Relaxed surfaces of YbRhNiAs2 (P4/nmm)

Miller indices refer to the conventional cell with roughly a = 4.2 Å, c = 9.6 Å. A slab's termination, or an adsorbate's site, needn't be the most stable one. Unless it was free, the lattice is the bulk crystal's, which may come from another functional.

A (112) slab (12 As, 6 Ni, 6 Rh and 6 Yb atoms), relaxed in RPBE:
30
Lattice="5.9432 0 0 0 11.5036 0 0 0 21.6566" pbc="T T F"
As 1.586 2.77 7.913
As 4.357 2.77 7.913
As 0 10.447 7.865
Ni 0 4.477 7.963
Yb 2.972 5.566 8.315
Yb 2.972 11.477 8.416
Rh 1.44 8.597 8.533
Rh 4.504 8.597 8.533
As 0 6.609 8.794
Ni 0 1.1 8.867
Ni 2.972 2.858 9.969
As 2.972 8.94 10.362
Yb 0 3.832 10.719
As 1.481 1.146 10.828
As 4.463 1.146 10.828
Rh 1.486 6.898 10.828
Rh 4.457 6.898 10.828
Yb 0 9.963 10.938
As 2.972 4.856 11.294
Ni 2.972 10.937 11.688
Ni 0 1.192 12.79
As 0 7.187 12.862
Rh 1.44 5.199 13.124
Rh 4.504 5.199 13.124
Yb 2.972 2.319 13.241
Yb 2.972 8.23 13.341
Ni 0 9.319 13.694
As 1.586 11.026 13.744
As 4.357 11.026 13.744
As 0 3.349 13.792

A (112) slab with O added as an adsorbate (12 As, 6 Ni, 1 O, 6 Rh and 6 Yb atoms), relaxed in RPBE with the first 18 atoms held:
31
Lattice="5.9432 0 0 0 11.5036 0 0 0 21.6566" pbc="T T F"
As 0 10.447 6.615
As 1.586 2.77 6.663
As 4.357 2.77 6.663
Ni 0 4.477 6.713
Yb 2.972 5.566 7.065
Yb 2.972 11.477 7.166
Rh 1.44 8.597 7.283
Rh 4.504 8.597 7.283
As 0 6.609 7.544
Ni 0 1.1 7.617
Ni 2.972 2.858 8.719
As 2.972 8.94 9.112
Yb 0 3.832 9.469
As 1.481 1.146 9.578
As 4.463 1.146 9.578
Rh 1.486 6.898 9.578
Rh 4.457 6.898 9.578
Yb 0 9.963 9.688
As 2.972 4.856 10.019
Ni 2.972 10.945 10.453
Ni 0 1.198 11.533
As 0 7.222 11.57
Yb 2.972 2.285 11.977
Rh 1.463 5.232 11.981
Rh 4.481 5.232 11.981
Yb 2.972 8.22 12.189
Ni 0 9.348 12.418
As 0 3.354 12.494
As 1.577 11.054 12.511
As 4.367 11.054 12.511
O 2.972 6.259 13.016

A (112) slab with O added as an adsorbate (12 As, 6 Ni, 1 O, 6 Rh and 6 Yb atoms), relaxed in RPBE with the first 18 atoms held:
31
Lattice="5.9432 0 0 0 11.5036 0 0 0 21.6566" pbc="T T F"
As 0 10.447 6.615
As 1.586 2.77 6.663
As 4.357 2.77 6.663
Ni 0 4.477 6.713
Yb 2.972 5.566 7.065
Yb 2.972 11.477 7.166
Rh 1.44 8.597 7.283
Rh 4.504 8.597 7.283
As 0 6.609 7.544
Ni 0 1.1 7.617
Ni 2.972 2.858 8.719
As 2.972 8.94 9.112
Yb 0 3.832 9.469
As 1.481 1.146 9.578
As 4.463 1.146 9.578
Rh 1.486 6.898 9.578
Rh 4.457 6.898 9.578
Yb 0 9.963 9.688
As 2.995 4.873 10.008
Ni 2.965 10.936 10.433
Ni 5.922 1.173 11.532
As 0.025 7.179 11.602
Rh 4.573 5.172 11.835
Rh 1.545 5.247 11.883
Yb 2.828 2.314 12.081
Yb 2.966 8.184 12.081
Ni 5.934 9.291 12.456
As 1.579 10.986 12.49
As 4.336 10.993 12.495
As 5.737 3.227 12.647
O 1.483 3.657 13.305

A (112) slab with CO added as an adsorbate (12 As, 1 C, 6 Ni, 1 O, 6 Rh and 6 Yb atoms), relaxed in RPBE with the first 18 atoms held:
32
Lattice="5.9432 0 0 0 11.5036 0 0 0 21.6566" pbc="T T F"
As 0 10.447 6.615
As 1.586 2.77 6.663
As 4.357 2.77 6.663
Ni 0 4.477 6.713
Yb 2.972 5.566 7.065
Yb 2.972 11.477 7.166
Rh 1.44 8.597 7.283
Rh 4.504 8.597 7.283
As 0 6.609 7.544
Ni 0 1.1 7.617
Ni 2.972 2.858 8.719
As 2.972 8.94 9.112
Yb 0 3.832 9.469
As 1.481 1.146 9.578
As 4.463 1.146 9.578
Rh 1.486 6.898 9.578
Rh 4.457 6.898 9.578
Yb 0 9.963 9.688
As 2.972 4.87 9.996
Ni 2.972 10.954 10.437
Ni 0 1.217 11.54
As 0 7.268 11.607
Yb 2.972 2.342 11.991
Rh 1.503 5.272 12.001
Rh 4.44 5.272 12.001
Yb 2.972 8.328 12.168
Ni 0 9.398 12.431
As 0 3.365 12.505
As 1.595 11.086 12.501
As 4.349 11.085 12.501
C 2.971 5.899 13.219
O 2.971 6.622 14.199

A (112) slab with CO added as an adsorbate (12 As, 1 C, 6 Ni, 1 O, 6 Rh and 6 Yb atoms), relaxed in RPBE with the first 18 atoms held:
32
Lattice="5.9432 0 0 0 11.5036 0 0 0 21.6566" pbc="T T F"
As 0 10.447 6.615
As 1.586 2.77 6.663
As 4.357 2.77 6.663
Ni 0 4.477 6.713
Yb 2.972 5.566 7.065
Yb 2.972 11.477 7.166
Rh 1.44 8.597 7.283
Rh 4.504 8.597 7.283
As 0 6.609 7.544
Ni 0 1.1 7.617
Ni 2.972 2.858 8.719
As 2.972 8.94 9.112
Yb 0 3.832 9.469
As 1.481 1.146 9.578
As 4.463 1.146 9.578
Rh 1.486 6.898 9.578
Rh 4.457 6.898 9.578
Yb 0 9.963 9.688
As 2.972 4.851 10.036
Ni 2.972 10.932 10.374
Ni 0 1.23 11.542
As 0 7.208 11.574
Rh 1.445 5.216 11.867
Rh 4.498 5.216 11.867
Yb 2.972 2.305 12
Yb 2.972 8.263 12.123
As 1.509 10.999 12.364
As 4.435 10.998 12.364
As 0 3.375 12.545
Ni 0.001 9.16 12.894
C 0.003 8.666 14.599
O 0.005 8.387 15.727
